Relaxed point defects in FeGeSi30 (P1)

Each is one defect in a periodic cell, named by the atoms that it adds and removes. Nearby atoms may have rearranged, and its site needn't be the most stable one. Unless it was free, the lattice is the bulk crystal's, which may come from another functional.

One interstitial Te atom (Fe2Ge2Si60Te, charge -2), loosely relaxed in r2SCAN:
65
Lattice="5.1526 -2.0226 -8.5232 5.155 -8.7595 -0.0009 -12.0228 -8.759 -0.0014" pbc="T T T"
Si 3.406 -12.238 -8.053
Si 2.631 -14.452 -8.026
Si 6.005 -5.736 -7.992
Si -5.588 -12.155 -7.823
Si -1.717 -9.437 -7.504
Si 7.719 -7.33 -7.495
Si -0.833 -7.243 -7.501
Si 6.864 -9.512 -7.421
Si 0.109 -10.926 -7.095
Si 8.848 -10.801 -7.089
Ge 2.65 -4.271 -6.961
Ge -0.692 -13.193 -6.877
Si 3.37 -8.11 -6.494
Si 4.278 -5.943 -6.412
Si 1.07 -14.658 -6.258
Si -5.031 -8.038 -6.331
Si 5.05 -9.618 -5.985
Si 4.271 -11.8 -5.899
Si -4.345 -11.791 -5.844
Si -3.397 -9.633 -5.839
Si -3.407 -15.506 -5.396
Si -2.585 -13.302 -5.38
Si 0.025 -6.722 -5.379
Si 0.872 -4.519 -5.344
Si 0.888 -10.447 -4.91
Si 1.698 -8.279 -4.889
Si -7.776 -10.399 -4.788
Si -6.834 -8.245 -4.817
Si 5.136 -5.396 -4.265
Si -6.058 -11.933 -4.217
Si 2.619 -11.905 -4.246
Si -3.291 -5.375 -4.155
Si 5.854 -9.04 -3.903
Si -5.134 -15.653 -3.794
Si -2.56 -9.104 -3.701
Si -1.625 -6.933 -3.724
Si -1.556 -12.763 -3.328
Si -0.783 -10.575 -3.278
Si 2.399 -1.714 -3.259
Si 1.722 -4.006 -3.195
Si 2.561 -7.804 -2.777
Si -6.035 -7.768 -2.651
Si -5.115 -5.586 -2.698
Si 3.405 -5.62 -2.68
Si -5.042 -11.504 -2.124
Si 3.504 -11.325 -2.132
Si -4.283 -9.251 -2.027
Si 4.399 -9.096 -2.03
Si -4.09 -14.911 -1.776
Si -3.193 -12.813 -1.729
Si -0.812 -6.416 -1.596
Si -0.008 -4.188 -1.61
Si -9.923 -8.98 -1.321
Si 0.022 -10.098 -1.113
Si 0.916 -7.919 -1.085
Si -7.823 -7.843 -1.098
Te -8.428 -11.508 -0.809
Si 1.757 -11.617 -0.582
Si -4.284 -5.054 -0.578
Si -7.943 -15.128 -0.498
Si -6.159 -12.479 -0.309
Fe -6.642 -17.043 -0.15
Si -5.65 -14.835 -0.075
Si -2.617 -6.649 -0.09
Fe -3.388 -8.755 -0.048

One interstitial Te atom (Fe2Ge2Si60Te), loosely relaxed in r2SCAN:
65
Lattice="5.1526 -2.0226 -8.5232 5.155 -8.7595 -0.0009 -12.0228 -8.759 -0.0014" pbc="T T T"
Si -0.853 -17.417 -8.509
Te 2.803 -8.519 -8.489
Fe 1.803 -10.679 -8.278
Si 3.371 -12.249 -8.159
Si 2.598 -14.448 -8.007
Si -5.188 -12.189 -8.027
Si 6.069 -5.656 -7.986
Si 6.933 -9.37 -7.452
Si -4.245 -15.945 -7.446
Si -0.879 -7.229 -7.432
Si -1.795 -9.44 -7.331
Si 8.716 -10.862 -7.005
Ge 2.622 -4.323 -6.953
Ge -0.888 -13.138 -6.906
Si 0.03 -10.951 -6.944
Si 0.003 -16.818 -6.374
Si 0.899 -14.641 -6.399
Si 4.411 -5.784 -6.335
Si 3.632 -7.951 -6.126
Si 4.273 -11.756 -5.974
Si -4.316 -11.751 -5.867
Si 5.237 -9.616 -5.819
Si -3.494 -9.565 -5.733
Si -3.43 -15.476 -5.293
Si -2.637 -13.288 -5.316
Si 0.044 -6.686 -5.341
Si 0.851 -4.479 -5.341
Si -1.7 -16.983 -4.783
Si -7.666 -10.403 -4.834
Si 0.903 -10.408 -4.833
Si 1.748 -8.216 -4.762
Si 1.747 -14.098 -4.274
Si 2.626 -11.908 -4.311
Si -6.785 -14.08 -4.195
Si -5.96 -11.886 -4.22
Si -1.693 -6.879 -3.757
Si -5.127 -15.66 -3.712
Si 6.074 -9.094 -3.685
Si -2.552 -9.068 -3.613
Si -1.741 -12.744 -3.228
Si -9.364 -10.567 -3.223
Si -0.805 -10.576 -3.22
Si 1.805 -3.981 -3.24
Si -0.037 -14.276 -2.75
Si 3.475 -5.53 -2.665
Si -5.936 -7.769 -2.631
Si 2.667 -7.732 -2.642
Si -1.647 -2.668 -2.166
Si -5.096 -11.389 -2.088
Si 4.393 -9.233 -2.034
Si -4.065 -9.283 -1.805
Si -0.56 -6.317 -1.79
Si -4.282 -15.167 -1.586
Si -3.422 -12.97 -1.589
Si 0.122 -4.107 -1.627
Si -8.564 -10.085 -1.066
Si 0.049 -10.092 -1.082
Si 0.955 -7.92 -1.059
Si -7.709 -7.896 -1.037
Si -6.853 -11.63 -0.554
Si 1.775 -11.571 -0.6
Si -4.437 -4.907 -0.614
Si -7.699 -13.821 -0.529
Si -4.955 -7.423 -0.377
Fe -6.824 -17.483 -0.002

One interstitial Te atom (Fe2Ge2Si60Te, charge +2, atomic moments summing to 2 μB), loosely relaxed in r2SCAN:
65
Lattice="5.1526 -2.0226 -8.5232 5.155 -8.7595 -0.0009 -12.0228 -8.759 -0.0014" pbc="T T T"
Si -0.83 -17.531 -8.503
Fe -6.784 -10.861 -8.497
Si 2.666 -8.641 -8.495
Si 2.56 -14.83 -7.955
Si -5.15 -12.316 -8.001
Si 6.071 -5.775 -7.965
Te 3.564 -12.429 -7.948
Si -4.231 -16.051 -7.442
Si -1.702 -9.532 -7.411
Si 6.973 -9.49 -7.419
Si -0.747 -7.355 -7.408
Si 3.613 -2.195 -6.971
Ge -0.813 -13.231 -6.912
Si 0.066 -11.019 -6.888
Ge 2.686 -4.416 -6.889
Si -5.105 -8.202 -6.377
Si 3.5 -8.156 -6.352
Si 0.903 -14.771 -6.321
Si 4.397 -5.988 -6.35
Si -4.255 -11.868 -5.855
Si -3.394 -9.691 -5.804
Si 5.252 -9.629 -5.808
Si 4.468 -11.818 -5.583
Si -3.381 -15.569 -5.307
Si -2.552 -13.383 -5.289
Si 0.081 -6.831 -5.278
Si 0.967 -4.657 -5.247
Si -7.646 -10.523 -4.786
Si 0.934 -10.497 -4.774
Si -6.827 -8.334 -4.797
Si 1.807 -8.327 -4.741
Si -6.783 -14.234 -4.228
Si -5.947 -12.041 -4.248
Si 2.608 -12.038 -4.196
Si -3.355 -5.487 -4.215
Si -5.074 -15.744 -3.706
Si -2.52 -9.154 -3.691
Si 6.097 -9.161 -3.662
Si -1.638 -6.987 -3.695
Si -1.67 -12.882 -3.171
Si -9.375 -10.69 -3.196
Si -0.818 -10.694 -3.217
Si 1.826 -4.126 -3.14
Si -5.992 -7.813 -2.681
Si -5.099 -5.619 -2.664
Si 2.692 -7.819 -2.62
Si 3.533 -5.639 -2.633
Si -5.112 -11.535 -2.108
Si -4.255 -9.347 -2.121
Si -1.581 -2.762 -2.101
Si 4.417 -9.311 -2.003
Si -4.252 -15.271 -1.57
Si -3.407 -13.072 -1.606
Si -0.783 -6.468 -1.579
Si 0.1 -4.296 -1.568
Si 0.269 -10.153 -1.218
Si -8.542 -10.199 -1.055
Si -7.695 -8.015 -1.048
Si 0.965 -7.931 -1.034
Si -7.666 -13.929 -0.498
Si -6.831 -11.738 -0.54
Fe -5.208 -7.212 -0.539
Si -4.224 -5.076 -0.536
Si -3.295 -2.941 -0.529
Si -3.492 -8.717 -0.012

One interstitial Te atom (Fe2Ge2Si60Te, charge -1, atomic moments summing to 1.1 μB), loosely relaxed in r2SCAN:
65
Lattice="5.1526 -2.0226 -8.5232 5.155 -8.7595 -0.0009 -12.0228 -8.759 -0.0014" pbc="T T T"
Si 2.605 -14.449 -8.051
Si 3.398 -12.239 -8.057
Si 5.956 -5.806 -7.952
Si -5.632 -12.204 -7.76
Si -1.699 -9.396 -7.478
Si 7.696 -7.407 -7.477
Si -0.835 -7.2 -7.505
Si 6.857 -9.576 -7.422
Si 0.137 -10.852 -7.06
Si 8.829 -10.875 -7.097
Ge 2.618 -4.306 -6.948
Ge -0.633 -13.095 -6.832
Si 3.361 -8.139 -6.494
Si 0.075 -16.757 -6.366
Si 4.237 -5.964 -6.382
Si 1.076 -14.637 -6.261
Si 5.041 -9.641 -5.974
Si -4.326 -11.781 -5.854
Si 4.251 -11.815 -5.889
Si -3.43 -9.599 -5.879
Si -3.422 -15.508 -5.408
Si -2.58 -13.306 -5.423
Si 0.027 -6.701 -5.379
Si 0.865 -4.51 -5.314
Si 0.886 -10.435 -4.873
Si 1.686 -8.272 -4.888
Si -1.695 -16.995 -4.825
Si -7.756 -10.405 -4.83
Si -6.06 -11.939 -4.252
Si 5.132 -5.398 -4.261
Si 2.609 -11.907 -4.234
Si -3.282 -5.374 -4.154
Si 5.848 -9.032 -3.899
Si -5.145 -15.655 -3.808
Si -2.553 -9.07 -3.747
Si -1.607 -6.919 -3.726
Si -1.577 -12.783 -3.349
Si -0.821 -10.583 -3.282
Si 2.408 -1.712 -3.336
Si 1.737 -4.004 -3.163
Si 2.56 -7.814 -2.793
Si -6.021 -7.747 -2.674
Si -5.111 -5.574 -2.71
Si 3.406 -5.64 -2.685
Si -4.962 -11.41 -2.238
Si 3.505 -11.33 -2.125
Si -4.235 -9.184 -2.071
Si 4.385 -9.108 -2.051
Si -3.233 -12.872 -1.753
Si -4.192 -14.976 -1.741
Si -0.791 -6.424 -1.593
Si -0.016 -4.189 -1.598
Si -9.523 -9.359 -1.23
Si 0.005 -10.105 -1.124
Si 0.925 -7.941 -1.094
Si -7.775 -7.802 -1.077
Si 1.751 -11.617 -0.586
Si -4.286 -5.052 -0.584
Si -7.953 -15.156 -0.535
Te -8.534 -11.707 -0.534
Si -6.079 -12.147 -0.373
Fe -6.633 -17.124 -0.151
Si -5.773 -14.503 -0.083
Fe -3.382 -8.741 -0.052
Si -2.612 -6.648 -0.105

One interstitial Te atom (Fe2Ge2Si60Te, charge +1, atomic moments summing to 2.4 μB), loosely relaxed in r2SCAN:
65
Lattice="5.1526 -2.0226 -8.5232 5.155 -8.7595 -0.0009 -12.0228 -8.759 -0.0014" pbc="T T T"
Si -0.834 -17.431 -8.524
Fe 1.723 -10.785 -8.504
Te 2.739 -8.523 -8.493
Si 2.611 -14.443 -7.972
Si 3.424 -12.254 -7.98
Si -5.161 -12.19 -8.021
Si 6.062 -5.648 -7.996
Si -4.257 -15.934 -7.473
Si 6.94 -9.367 -7.443
Si -0.864 -7.234 -7.411
Si -1.776 -9.441 -7.305
Si 8.729 -10.857 -7.012
Ge -0.835 -13.106 -6.906
Si 0.076 -10.907 -6.898
Ge 2.631 -4.315 -6.928
Si -0.003 -16.814 -6.395
Si 0.908 -14.649 -6.377
Si 4.406 -5.807 -6.351
Si 3.619 -7.975 -6.144
Si -4.296 -11.765 -5.858
Si 4.329 -11.77 -5.863
Si -3.516 -9.57 -5.774
Si 5.255 -9.611 -5.801
Si -3.459 -15.435 -5.334
Si -2.583 -13.274 -5.306
Si 0.073 -6.688 -5.321
Si 0.893 -4.488 -5.293
Si -1.772 -16.973 -4.885
Si -7.673 -10.416 -4.837
Si 0.893 -10.402 -4.769
Si 1.761 -8.221 -4.735
Si 2.62 -11.908 -4.267
Si -3.38 -5.352 -4.254
Si -6.809 -14.101 -4.206
Si -5.975 -11.921 -4.248
Si -1.669 -6.885 -3.754
Si -5.11 -15.636 -3.702
Si -2.54 -9.069 -3.692
Si 6.085 -9.068 -3.668
Si -1.705 -12.759 -3.188
Si -9.365 -10.563 -3.215
Si -0.818 -10.572 -3.173
Si 1.801 -3.977 -3.195
Si -5.991 -7.788 -2.798
Si 0.011 -14.314 -2.714
Si 2.669 -7.716 -2.618
Si 3.478 -5.52 -2.644
Si -5.111 -11.423 -2.133
Si 3.482 -11.402 -2.135
Si -4.229 -9.257 -2.083
Si 4.39 -9.22 -2.032
Si -0.586 -6.306 -1.761
Si -4.236 -15.14 -1.577
Si -3.399 -12.94 -1.571
Si 0.086 -4.093 -1.612
Si -8.536 -10.103 -1.062
Si -7.671 -7.916 -1.054
Si -0.001 -10.053 -1.034
Si 0.946 -7.904 -1.041
Si 1.753 -11.526 -0.565
Si -4.398 -4.885 -0.57
Si -7.677 -13.817 -0.521
Si -6.819 -11.634 -0.546
Si -5.1 -7.493 -0.477
Fe -11.961 -8.733 -0.005
